Relaxed point defects in HfSiO4 (I41/a)

Each is one defect in a periodic cell, named by the atoms that it adds and removes. Nearby atoms may have rearranged, and its site needn't be the most stable one. Unless it was free, the lattice is the bulk crystal's, which may come from another functional.

One interstitial Cu atom (CuHf18O72Si18, charge +1), loosely relaxed in r2SCAN:
109
Lattice="0 0 -10.4608 -7.0798 -7.0798 -5.2304 -7.0798 7.0798 -5.2304" pbc="T T T"
O -13.417 -0.055 -18.805
O -11.063 -0.056 -17.805
Hf -9.471 -1.179 -16.975
Si -11.804 1.181 -17.001
Hf -9.426 3.517 -17.001
O -8.313 -4.284 -16.191
O -10.573 -2.789 -16.181
O -13.032 0.434 -16.182
O -8.312 0.424 -16.181
O -10.572 1.928 -16.189
O -8.297 5.148 -16.16
O -8.317 -1.927 -15.19
O -10.573 -0.429 -15.189
O -8.303 2.782 -15.199
Si -7.071 -5.891 -14.381
Hf -9.437 -3.525 -14.385
Si -11.801 -1.178 -14.372
Si -7.082 -1.175 -14.396
Hf -9.422 1.159 -14.382
Si -7.066 3.524 -14.396
O -7.825 -4.658 -13.578
O -11.043 -2.402 -13.563
O -6.306 -2.393 -13.593
O -12.56 0.045 -13.564
O -7.83 0.045 -13.565
O -11.044 2.235 -13.553
O -6.332 2.309 -13.571
O -7.801 4.748 -13.554
O -5.478 -4.681 -12.595
O -3.962 -2.465 -12.632
O -8.68 -2.41 -12.576
O -10.183 0.044 -12.578
O -5.482 0.106 -12.636
O -8.692 2.317 -12.577
O -3.966 2.324 -12.594
O -5.462 4.779 -12.575
Si -4.72 -1.177 -11.983
Hf -7.084 -3.553 -11.787
Si -9.439 -1.184 -11.769
Hf -11.802 1.157 -11.764
Hf -7.095 1.203 -11.77
Hf -2.361 1.198 -11.79
Si -9.442 3.548 -11.761
Si -4.72 3.542 -11.771
Hf -7.053 5.898 -11.745
O -5.98 -1.894 -11.098
O -3.464 -0.46 -11.097
O -8.21 -5.152 -10.962
O -10.669 -1.924 -10.953
O -12.936 -0.433 -10.952
O -10.677 2.79 -10.963
O -5.952 2.796 -10.96
O -8.212 4.299 -10.95
O -8.229 -0.424 -10.929
O -5.948 -4.299 -9.983
O -8.211 -2.801 -9.959
O -10.683 0.435 -9.961
O -1.229 0.444 -9.96
O -8.219 1.94 -9.968
O -3.492 1.941 -9.984
O -5.949 5.152 -9.957
O -3.463 -2.853 -9.921
O -5.978 0.493 -9.924
Cu -4.723 -1.189 -9.634
Hf -7.089 -5.909 -9.155
Si -9.451 -3.546 -9.151
Si -9.457 1.2 -9.166
Hf -7.1 3.563 -9.153
Si -4.712 -3.649 -9.125
Hf -11.8 -1.181 -9.149
Hf -7.232 -1.168 -9.112
Hf -2.214 -1.185 -9.111
Si -4.73 1.289 -9.129
O -8.695 -4.778 -8.346
O -5.505 -2.425 -8.288
O -10.183 -2.301 -8.345
O -8.722 -0.023 -8.321
O -3.94 0.062 -8.296
O -10.191 2.415 -8.341
O -5.478 2.485 -8.323
O -8.691 4.678 -8.334
O -6.335 -4.779 -7.352
O -3.108 2.419 -7.355
O -7.854 -2.302 -7.342
O -3.107 -2.293 -7.343
O -6.337 -0.066 -7.343
O -1.59 -0.055 -7.341
O -7.831 2.405 -7.347
O -6.34 4.676 -7.347
Si -7.082 -3.54 -6.545
Hf -4.72 -1.18 -6.489
Si -7.081 1.174 -6.532
Si -2.361 1.183 -6.543
Hf -4.717 3.561 -6.533
Si -7.083 5.905 -6.539
O -5.86 -2.788 -5.724
O -3.586 0.431 -5.726
O -5.847 1.932 -5.733
O -5.849 -5.155 -4.744
O -3.591 -1.937 -4.743
O -5.85 -0.422 -4.743
O -1.124 -0.431 -4.73
O -3.591 2.796 -4.745
O -5.839 4.286 -4.732
Hf -4.72 -3.56 -3.942
Si -2.36 -1.183 -3.935
Hf -4.722 1.206 -3.942
O -3.136 0.035 -3.133
O -0.764 0.05 -2.115

One interstitial Cu atom (CuHf18O72Si18, charge +3, atomic moments summing to 1.9 μB), relaxed in r2SCAN:
109
Lattice="0 0 -10.4608 -7.0798 -7.0798 -5.2304 -7.0798 7.0798 -5.2304" pbc="T T T"
O -13.421 -0.058 -18.803
O -11.074 -0.054 -17.786
Hf -9.501 -1.177 -16.952
Si -11.811 1.19 -16.993
Hf -9.401 3.498 -17.035
O -8.301 -4.28 -16.2
O -10.571 -2.804 -16.171
O -13.042 0.444 -16.17
O -8.32 0.435 -16.171
O -10.589 1.967 -16.179
O -8.309 5.165 -16.164
O -8.303 -1.935 -15.193
O -10.582 -0.428 -15.183
O -8.346 2.825 -15.194
Si -7.059 -5.88 -14.372
Hf -9.425 -3.516 -14.373
Si -11.808 -1.178 -14.361
Si -7.081 -1.16 -14.406
Hf -9.43 1.163 -14.384
Si -7.068 3.529 -14.417
O -7.809 -4.637 -13.578
O -11.043 -2.406 -13.559
O -6.267 -2.356 -13.597
O -7.846 0.044 -13.572
O -12.571 0.051 -13.56
O -11.044 2.26 -13.558
O -6.349 2.32 -13.586
O -7.772 4.74 -13.532
O -3.9 -2.521 -12.691
O -5.516 0.174 -12.681
O -5.476 -4.688 -12.616
O -8.677 -2.422 -12.575
O -10.184 0.046 -12.575
O -8.693 2.317 -12.582
O -3.962 2.312 -12.602
O -5.456 4.765 -12.563
Si -4.565 -1.089 -12.276
Hf -7.047 -3.537 -11.803
Si -9.441 -1.19 -11.775
Hf -11.807 1.148 -11.769
Hf -7.116 1.202 -11.8
Hf -2.335 1.241 -11.764
Si -9.445 3.545 -11.761
Si -4.716 3.524 -11.766
Hf -7.028 5.895 -11.727
O -5.791 -1.857 -11.217
O -3.524 -0.453 -11.093
O -8.205 -5.127 -10.974
O -10.664 -1.929 -10.953
O -12.942 -0.43 -10.959
O -10.66 2.76 -10.958
O -5.94 2.754 -10.952
O -8.21 -0.452 -10.929
O -8.211 4.293 -10.945
O -5.963 -4.277 -10.009
O -10.683 0.423 -9.969
O -8.176 1.89 -9.965
O -3.467 1.933 -9.983
O -5.953 5.152 -9.956
O -8.192 -2.8 -9.947
O -3.55 -2.746 -9.893
O -5.883 0.391 -9.887
O -1.227 0.456 -9.947
Cu -4.73 -1.185 -9.81
Hf -7.098 -5.905 -9.163
Si -9.454 -3.548 -9.162
Si -9.464 1.2 -9.188
Hf -7.083 3.547 -9.159
Si -4.754 -3.658 -9.118
Hf -11.802 -1.179 -9.148
Hf -2.123 -1.192 -9.084
Hf -7.326 -1.142 -9.069
Si -4.672 1.298 -9.095
O -8.734 -4.812 -8.358
O -5.515 -2.284 -8.436
O -3.935 -0.078 -8.409
O -10.175 2.405 -8.353
O -10.178 -2.302 -8.347
O -8.759 -0.008 -8.293
O -5.479 2.46 -8.322
O -8.658 4.656 -8.35
O -6.318 -4.71 -7.413
O -3.118 -2.313 -7.354
O -3.143 2.345 -7.398
O -7.823 2.397 -7.352
O -7.855 -2.291 -7.341
O -6.329 -0.052 -7.343
O -1.592 -0.064 -7.332
O -6.339 4.676 -7.349
Si -7.087 5.912 -6.551
Si -7.082 -3.525 -6.547
Hf -4.711 -1.174 -6.482
Si -7.082 1.171 -6.523
Si -2.345 1.182 -6.528
Hf -4.721 3.574 -6.537
O -5.837 -2.779 -5.767
O -3.586 0.427 -5.725
O -5.864 1.949 -5.72
O -5.858 -5.152 -4.771
O -3.584 -1.972 -4.782
O -5.85 -0.413 -4.759
O -3.588 2.798 -4.768
O -1.179 -0.4 -4.709
O -5.841 4.295 -4.74
Hf -4.703 -3.592 -3.963
Si -2.364 -1.244 -3.95
Hf -4.763 1.243 -3.968
O -3.284 -0.162 -3.04
O -0.785 0.066 -2.114

One interstitial Cu atom (CuHf18O72Si18, charge -1), loosely relaxed in r2SCAN:
109
Lattice="0 0 -10.4608 -7.0798 -7.0798 -5.2304 -7.0798 7.0798 -5.2304" pbc="T T T"
O -13.408 -0.046 -18.829
O -11.072 -0.103 -17.862
Si -11.781 1.189 -17.146
Hf -9.437 -1.167 -16.995
Hf -9.427 3.558 -17.004
O -10.462 1.878 -16.39
O -13.022 0.471 -16.255
O -8.314 -4.282 -16.194
O -10.582 -2.788 -16.206
O -8.298 5.186 -16.203
O -8.285 0.424 -16.149
O -8.309 -1.936 -15.203
O -10.59 -0.491 -15.184
O -8.291 2.826 -15.195
Cu -11.752 1.269 -14.667
Si -7.09 -5.893 -14.394
Hf -9.429 -3.544 -14.39
Si -11.821 -1.31 -14.415
Si -7.076 -1.188 -14.392
Si -7.059 3.553 -14.379
Hf -9.337 1.253 -14.28
O -7.834 -4.657 -13.579
O -11.066 -2.489 -13.584
O -6.331 -2.407 -13.581
O -12.678 -0.185 -13.559
O -6.298 2.303 -13.612
O -7.849 4.769 -13.579
O -7.808 0.002 -13.526
O -10.618 2.838 -13.116
O -5.479 -4.635 -12.616
O -8.717 -2.398 -12.585
O -3.966 -2.407 -12.578
O -10.187 0.078 -12.556
O -5.423 0.056 -12.6
O -3.968 2.312 -12.586
O -5.502 4.749 -12.609
O -8.533 2.275 -12.51
Si -9.524 3.529 -11.893
Hf -7.103 -3.513 -11.766
Si -9.444 -1.169 -11.75
Si -4.715 -1.183 -11.77
Hf -11.747 1.245 -11.76
Hf -2.377 1.187 -11.764
Si -4.732 3.54 -11.787
Hf -7.125 5.863 -11.783
Hf -7.037 1.141 -11.749
O -10.701 -1.921 -10.981
O -5.981 -1.882 -10.99
O -12.923 -0.399 -10.977
O -3.489 -0.428 -10.957
O -5.936 2.762 -10.969
O -8.25 4.265 -10.993
O -8.261 -5.129 -10.939
O -8.216 -0.422 -10.94
O -10.622 2.808 -10.822
O -6.178 -4.122 -9.978
O -3.494 -2.798 -9.983
O -8.296 -2.722 -9.986
O -10.659 0.421 -9.967
O -5.934 0.416 -9.963
O -1.25 0.449 -9.966
O -3.491 1.941 -9.972
O -5.965 5.087 -10.039
O -8.171 1.896 -9.93
Si -9.477 -3.509 -9.163
Hf -11.811 -1.176 -9.185
Hf -2.387 -1.17 -9.156
Si -9.431 1.177 -9.155
Si -4.727 1.201 -9.16
Hf -7.127 3.519 -9.19
Hf -7.189 -5.852 -9.148
Si -4.681 -3.635 -9.092
Hf -7.062 -1.203 -9.149
O -10.193 2.401 -8.352
O -5.492 2.416 -8.359
O -8.699 4.677 -8.36
O -8.71 -4.717 -8.333
O -10.218 -2.299 -8.333
O -5.434 -2.309 -8.341
O -8.697 -0.059 -8.324
O -3.965 -0.006 -8.343
O -7.828 -2.304 -7.351
O -6.34 -0.045 -7.364
O -1.566 0.016 -7.375
O -3.119 2.418 -7.363
O -6.321 -4.76 -7.338
O -7.839 2.406 -7.348
O -6.358 4.634 -7.348
O -3.037 -2.06 -7.238
Si -2.372 1.19 -6.556
Hf -4.742 3.532 -6.55
Si -7.061 5.925 -6.573
Si -7.077 -3.529 -6.532
Hf -4.723 -1.16 -6.543
Si -7.09 1.177 -6.542
O -5.845 -2.783 -5.731
O -3.592 0.451 -5.733
O -5.848 1.927 -5.749
O -1.129 -0.438 -4.756
O -5.857 -5.134 -4.735
O -3.638 -1.883 -4.7
O -5.861 -0.417 -4.739
O -3.617 2.807 -4.735
O -5.854 4.304 -4.75
Hf -4.7 -3.526 -3.925
Si -2.368 -1.174 -3.941
Hf -4.715 1.176 -3.934
O -3.076 0.08 -3.126
O -0.773 0.087 -2.112

One interstitial Cu atom (CuHf18O72Si18, charge -3), loosely relaxed in r2SCAN:
109
Lattice="0 0 -10.4608 -7.0798 -7.0798 -5.2304 -7.0798 7.0798 -5.2304" pbc="T T T"
O -13.461 -0.113 -18.911
O -11.153 -0.067 -17.717
Hf -9.47 -1.122 -16.987
Hf -9.416 3.541 -16.985
Si -11.889 1.181 -16.797
O -13.418 0.4 -16.469
O -10.265 1.87 -16.352
O -8.297 -4.273 -16.22
O -10.592 -2.777 -16.199
O -8.286 5.214 -16.196
O -8.219 0.383 -16.138
O -8.309 -1.944 -15.192
O -10.569 -0.499 -15.153
O -8.238 2.842 -15.226
Cu -11.723 1.23 -14.584
Si -7.093 -5.905 -14.404
Hf -9.413 -3.556 -14.393
Si -11.81 -1.331 -14.417
Si -7.067 -1.194 -14.397
Si -7.038 3.559 -14.388
Hf -9.31 1.267 -14.285
O -7.826 -4.667 -13.579
O -11.055 -2.509 -13.59
O -6.32 -2.417 -13.584
O -6.287 2.305 -13.618
O -7.886 4.74 -13.601
O -12.62 -0.202 -13.535
O -7.765 -0.015 -13.506
O -10.583 2.894 -13.155
O -8.709 -2.414 -12.584
O -3.948 -2.388 -12.591
O -5.397 0.075 -12.608
O -3.953 2.322 -12.589
O -5.529 4.723 -12.617
O -5.441 -4.622 -12.473
O -10.119 0.04 -12.527
O -8.525 2.267 -12.498
Si -9.542 3.518 -11.899
Hf -7.081 -3.509 -11.761
Si -4.693 -1.17 -11.786
Hf -7.032 1.121 -11.751
Hf -11.708 1.203 -11.834
Hf -2.333 1.198 -11.806
Si -4.731 3.542 -11.791
Hf -7.207 5.813 -11.828
Si -9.412 -1.206 -11.704
O -8.312 -5.081 -10.956
O -10.721 -1.92 -10.985
O -5.969 -1.846 -11.012
O -12.919 -0.388 -10.985
O -3.474 -0.406 -10.975
O -5.933 2.756 -10.975
O -8.277 4.203 -10.963
O -8.186 -0.427 -10.919
O -10.633 2.789 -10.839
O -3.519 -2.781 -10.002
O -8.393 -2.652 -10.011
O -5.931 0.418 -9.966
O -1.26 0.478 -10.007
O -3.487 1.953 -9.985
O -5.968 5.088 -10.029
O -6.295 -3.94 -9.899
O -10.642 0.407 -9.928
O -8.166 1.87 -9.917
Hf -7.125 -5.893 -9.295
Hf -2.394 -1.151 -9.186
Si -4.723 1.21 -9.174
Hf -7.135 3.517 -9.189
Si -4.71 -3.641 -9.115
Si -9.49 -3.501 -9.142
Hf -7.045 -1.238 -9.148
Hf -11.827 -1.137 -9.147
Si -9.43 1.181 -9.122
O -3.97 -0.004 -8.368
O -10.167 2.431 -8.352
O -5.49 2.42 -8.371
O -8.682 4.682 -8.363
O -8.686 -4.698 -8.35
O -10.242 -2.29 -8.306
O -5.392 -2.279 -8.321
O -8.713 -0.058 -8.287
O -6.275 -4.758 -7.362
O -7.819 -2.302 -7.371
O -6.324 -0.042 -7.38
O -1.611 0.035 -7.44
O -7.815 2.395 -7.36
O -3.138 2.419 -7.376
O -6.35 4.64 -7.341
O -3.013 -2.033 -7.207
Si -7.055 -3.537 -6.571
Si -2.382 1.193 -6.576
Si -7.056 5.94 -6.576
Hf -4.72 -1.17 -6.54
Si -7.072 1.172 -6.548
Hf -4.742 3.542 -6.548
O -5.834 1.927 -5.754
O -5.852 -2.78 -5.737
O -3.604 0.46 -5.747
O -1.207 -0.474 -4.813
O -5.855 -5.127 -4.692
O -3.655 -1.908 -4.689
O -5.842 -0.424 -4.737
O -3.631 2.816 -4.722
O -5.839 4.321 -4.746
Hf -4.698 -3.568 -3.9
Si -2.386 -1.193 -3.939
Hf -4.711 1.176 -3.941
O -3.081 0.079 -3.134
O -0.752 0.081 -2.159

One interstitial Cu atom (CuHf18O72Si18, charge -2, atomic moments summing to 0.9 μB), loosely relaxed in r2SCAN:
109
Lattice="0 0 -10.4608 -7.0798 -7.0798 -5.2304 -7.0798 7.0798 -5.2304" pbc="T T T"
O -13.327 0.066 -18.785
O -11.058 -0.052 -17.849
Hf -9.514 -1.231 -17.017
Si -11.811 1.171 -17.037
Hf -9.393 3.479 -17.014
O -8.37 0.249 -16.272
O -8.325 -4.299 -16.18
O -10.565 -2.869 -16.159
O -13.04 0.452 -16.195
O -10.564 1.904 -16.235
O -8.309 5.139 -16.245
O -7.776 2.311 -15.619
O -10.658 -0.475 -15.271
O -8.332 -1.969 -15.15
Hf -9.381 1.067 -14.478
Si -7.057 -5.868 -14.397
Hf -9.461 -3.556 -14.374
Si -11.826 -1.196 -14.383
Si -7.083 -1.206 -14.385
Si -7.2 3.525 -14.426
Cu -9.391 3.511 -14.315
O -7.824 -4.653 -13.584
O -11.051 -2.408 -13.572
O -6.327 -2.419 -13.57
O -12.569 0.045 -13.58
O -7.787 0.019 -13.551
O -11.155 2.333 -13.566
O -6.335 2.328 -13.544
O -7.563 5.013 -13.535
O -5.474 -4.635 -12.562
O -8.708 -2.426 -12.561
O -3.953 -2.421 -12.581
O -10.22 0.004 -12.62
O -5.44 0.027 -12.564
O -3.971 2.288 -12.574
O -5.39 4.8 -12.527
O -8.753 2.194 -12.428
Hf -7.102 -3.529 -11.763
Si -9.459 -1.184 -11.769
Hf -11.794 1.181 -11.785
Hf -7.075 1.159 -11.78
Hf -2.359 1.165 -11.765
Si -4.725 3.513 -11.764
Hf -7.06 5.901 -11.778
Si -4.707 -1.217 -11.73
Si -9.449 3.516 -11.698
O -6.023 -1.906 -10.98
O -12.925 -0.442 -10.973
O -8.238 -0.426 -10.963
O -3.47 -0.423 -10.962
O -5.956 2.774 -10.96
O -8.199 4.275 -10.953
O -8.225 -5.146 -10.95
O -10.678 -1.936 -10.945
O -10.717 2.804 -10.926
O -6.07 -4.29 -9.953
O -8.223 -2.776 -9.951
O -3.817 -2.701 -10.03
O -10.697 0.425 -9.997
O -1.149 0.436 -10.015
O -8.223 1.911 -9.964
O -5.969 5.136 -9.958
O -5.956 0.426 -9.949
O -3.466 1.872 -9.939
Hf -7.113 -5.927 -9.157
Hf -11.851 -1.216 -9.16
Si -9.461 1.159 -9.171
Hf -7.09 3.507 -9.165
Si -9.435 -3.544 -9.149
Si -4.896 -3.537 -9.116
Hf -7.125 -1.137 -9.123
Hf -2.327 -1.124 -9.142
Si -4.729 1.17 -9.128
O -10.215 -2.332 -8.351
O -8.746 -0.095 -8.387
O -10.211 2.389 -8.359
O -5.441 2.451 -8.386
O -8.689 4.662 -8.368
O -8.693 -4.777 -8.337
O -5.572 -2.303 -8.273
O -4.023 -0.058 -8.29
O -7.825 2.36 -7.474
O -1.593 -0.008 -7.369
O -6.327 4.661 -7.366
O -6.36 -4.77 -7.334
O -7.886 -2.333 -7.338
O -3.112 -2.309 -7.283
O -6.39 -0.022 -7.314
O -3.103 2.401 -7.346
Si -7.074 5.892 -6.56
Si -7.103 -3.535 -6.524
Hf -4.765 -1.134 -6.53
Si -2.364 1.175 -6.529
Hf -4.72 3.53 -6.537
Si -7.113 1.25 -6.402
O -5.605 1.839 -5.853
O -5.889 -2.764 -5.71
O -3.533 0.38 -5.695
O -5.844 -5.119 -4.759
O -5.859 4.238 -4.756
O -3.617 -1.928 -4.708
O -5.872 -0.413 -4.733
O -1.135 -0.441 -4.738
O -3.564 2.775 -4.73
Hf -4.72 -3.529 -3.91
Si -2.373 -1.179 -3.923
Hf -4.724 1.203 -3.916
O -3.099 0.061 -3.112
O -0.747 0.047 -2.136

One interstitial Cu atom (CuHf18O72Si18, atomic moments summing to 0.8 μB), loosely relaxed in r2SCAN:
109
Lattice="0 0 -10.4608 -7.0798 -7.0798 -5.2304 -7.0798 7.0798 -5.2304" pbc="T T T"
O -13.401 -0.051 -18.816
O -11.053 -0.053 -17.837
Hf -9.456 -1.204 -17.008
Si -11.797 1.169 -17.009
Hf -9.447 3.531 -17.049
O -8.33 -4.278 -16.192
O -10.56 -2.823 -16.19
O -13.041 0.423 -16.209
O -8.313 0.396 -16.198
O -10.553 1.911 -16.214
O -8.333 5.145 -16.215
O -10.629 -0.472 -15.258
O -8.137 2.759 -15.277
O -8.324 -1.926 -15.185
Si -7.064 -5.899 -14.394
Hf -9.445 -3.547 -14.393
Si -11.821 -1.201 -14.392
Si -7.075 -1.196 -14.383
Hf -9.431 1.043 -14.41
Si -6.952 3.545 -14.396
Cu -9.454 3.54 -14.079
O -7.828 -4.676 -13.586
O -11.06 -2.426 -13.584
O -6.338 -2.431 -13.578
O -12.567 0.032 -13.586
O -11.167 2.289 -13.585
O -6.295 2.299 -13.558
O -7.718 4.773 -13.579
O -7.784 0.028 -13.543
O -5.473 -4.673 -12.579
O -8.7 -2.423 -12.586
O -3.974 -2.408 -12.603
O -10.203 0.018 -12.61
O -5.452 0.041 -12.58
O -3.961 2.295 -12.583
O -5.44 4.764 -12.574
O -8.714 2.283 -12.482
Hf -7.105 -3.552 -11.782
Si -9.44 -1.188 -11.777
Si -4.725 -1.198 -11.762
Hf -11.82 1.166 -11.787
Hf -7.067 1.159 -11.767
Hf -2.353 1.182 -11.782
Si -4.713 3.52 -11.769
Hf -7.066 5.887 -11.787
Si -9.443 3.524 -11.622
O -8.229 -5.165 -10.965
O -10.662 -1.936 -10.963
O -5.99 -1.928 -10.977
O -12.928 -0.444 -10.98
O -8.225 -0.427 -10.958
O -3.495 -0.417 -10.971
O -5.94 2.773 -10.955
O -10.711 2.772 -10.918
O -8.179 4.283 -10.92
O -3.693 -2.78 -10.069
O -6.052 -4.311 -9.988
O -8.224 -2.792 -9.974
O -10.666 0.425 -9.983
O -5.964 0.423 -9.965
O -1.173 0.453 -10.033
O -8.22 1.934 -9.955
O -3.483 1.903 -9.952
O -5.965 5.136 -9.972
Hf -7.114 -5.937 -9.166
Si -9.446 -3.55 -9.164
Si -4.862 -3.565 -9.172
Hf -11.777 -1.167 -9.165
Hf -7.11 -1.177 -9.157
Hf -2.376 -1.059 -9.184
Si -9.447 1.173 -9.156
Si -4.734 1.176 -9.15
Hf -7.068 3.53 -9.15
O -8.696 -4.78 -8.352
O -10.191 -2.319 -8.351
O -8.707 -0.062 -8.35
O -10.198 2.407 -8.351
O -8.691 4.653 -8.35
O -5.515 -2.319 -8.33
O -4.026 -0.048 -8.308
O -5.472 2.409 -8.344
O -7.848 -2.316 -7.355
O -6.358 -0.064 -7.35
O -1.609 -0.041 -7.378
O -7.838 2.389 -7.367
O -3.112 2.401 -7.357
O -6.366 -4.786 -7.346
O -3.101 -2.315 -7.25
O -6.337 4.65 -7.35
Si -7.097 -3.542 -6.541
Hf -4.741 -1.184 -6.535
Si -7.085 1.173 -6.533
Si -2.372 1.166 -6.547
Hf -4.704 3.532 -6.549
Si -7.09 5.889 -6.55
O -5.869 -2.796 -5.727
O -3.589 0.408 -5.729
O -5.828 1.911 -5.745
O -1.141 -0.45 -4.756
O -5.762 4.287 -4.758
O -5.839 -5.158 -4.744
O -3.589 -1.954 -4.727
O -5.843 -0.447 -4.736
O -3.586 2.769 -4.743
Hf -4.742 -3.547 -3.918
Si -2.362 -1.194 -3.926
Hf -4.704 1.157 -3.925
O -3.1 0.044 -3.125
O -0.758 0.031 -2.147

One interstitial Cu atom (CuHf18O72Si18, charge +2, atomic moments summing to 1 μB), loosely relaxed in r2SCAN:
109
Lattice="0 0 -10.4608 -7.0798 -7.0798 -5.2304 -7.0798 7.0798 -5.2304" pbc="T T T"
O -13.422 -0.053 -18.8
O -11.068 -0.058 -17.795
Hf -9.484 -1.182 -16.96
Si -11.806 1.182 -16.995
Hf -9.412 3.505 -17.004
O -8.32 -4.292 -16.195
O -10.572 -2.796 -16.171
O -13.033 0.439 -16.171
O -8.311 0.416 -16.176
O -10.578 1.934 -16.178
O -8.302 5.159 -16.16
O -8.296 -1.945 -15.18
O -10.571 -0.432 -15.18
O -8.295 2.782 -15.203
Si -7.073 -5.889 -14.379
Hf -9.434 -3.528 -14.377
Si -11.801 -1.179 -14.361
Si -7.081 -1.16 -14.392
Hf -9.423 1.16 -14.378
Si -7.054 3.515 -14.402
O -7.81 -4.642 -13.577
O -11.038 -2.403 -13.554
O -12.565 0.046 -13.556
O -7.844 0.048 -13.564
O -6.33 2.31 -13.567
O -6.259 -2.333 -13.55
O -11.047 2.239 -13.546
O -7.778 4.735 -13.541
O -3.931 -2.491 -12.656
O -5.512 0.132 -12.657
O -5.477 -4.679 -12.594
O -8.674 -2.419 -12.568
O -10.185 0.046 -12.572
O -8.697 2.325 -12.577
O -3.967 2.321 -12.593
O -5.457 4.779 -12.566
Si -4.72 -1.179 -12.116
Hf -7.077 -3.558 -11.779
Si -9.442 -1.188 -11.772
Hf -11.806 1.155 -11.762
Hf -7.109 1.216 -11.774
Hf -2.367 1.201 -11.782
Si -4.718 3.539 -11.766
Si -9.445 3.55 -11.753
Hf -7.04 5.9 -11.73
O -5.878 -1.887 -11.08
O -3.562 -0.47 -11.081
O -8.204 -5.145 -10.966
O -10.676 2.786 -10.955
O -10.665 -1.926 -10.947
O -12.939 -0.431 -10.946
O -8.221 -0.436 -10.93
O -5.946 2.789 -10.949
O -8.214 4.306 -10.946
O -5.946 -4.289 -9.987
O -10.689 0.435 -9.96
O -8.226 1.939 -9.972
O -3.495 1.931 -9.987
O -8.198 -2.804 -9.949
O -3.441 -2.849 -9.909
O -1.243 0.445 -9.949
O -6.002 0.492 -9.908
O -5.95 5.155 -9.949
Cu -4.725 -1.176 -9.694
Si -9.468 1.207 -9.172
Hf -7.09 -5.906 -9.146
Si -4.695 -3.66 -9.144
Si -9.449 -3.548 -9.149
Hf -11.8 -1.18 -9.145
Hf -2.146 -1.218 -9.096
Hf -7.3 -1.139 -9.095
Si -4.747 1.304 -9.144
Hf -7.1 3.564 -9.148
O -5.475 -2.334 -8.386
O -3.968 -0.024 -8.387
O -8.711 -4.794 -8.346
O -10.179 -2.303 -8.34
O -8.746 -0.011 -8.309
O -10.192 2.412 -8.336
O -5.475 2.485 -8.316
O -8.677 4.676 -8.333
O -6.325 -4.741 -7.373
O -3.118 2.381 -7.376
O -7.846 -2.297 -7.34
O -3.112 -2.297 -7.344
O -6.332 -0.062 -7.343
O -1.598 -0.061 -7.339
O -7.827 2.396 -7.348
O -6.338 4.675 -7.341
Si -7.092 -3.539 -6.535
Hf -4.722 -1.181 -6.468
Si -7.079 1.171 -6.522
Si -2.352 1.18 -6.535
Hf -4.715 3.565 -6.53
Si -7.08 5.909 -6.542
O -5.855 -2.785 -5.735
O -3.59 0.426 -5.736
O -5.848 1.936 -5.726
O -5.859 -5.152 -4.753
O -3.582 2.792 -4.754
O -3.588 -1.946 -4.747
O -5.852 -0.413 -4.747
O -1.144 -0.413 -4.721
O -5.833 4.286 -4.731
Hf -4.709 -3.576 -3.947
Si -2.36 -1.197 -3.932
Hf -4.733 1.221 -3.946
O -3.182 -0.023 -3.092
O -0.77 0.06 -2.107
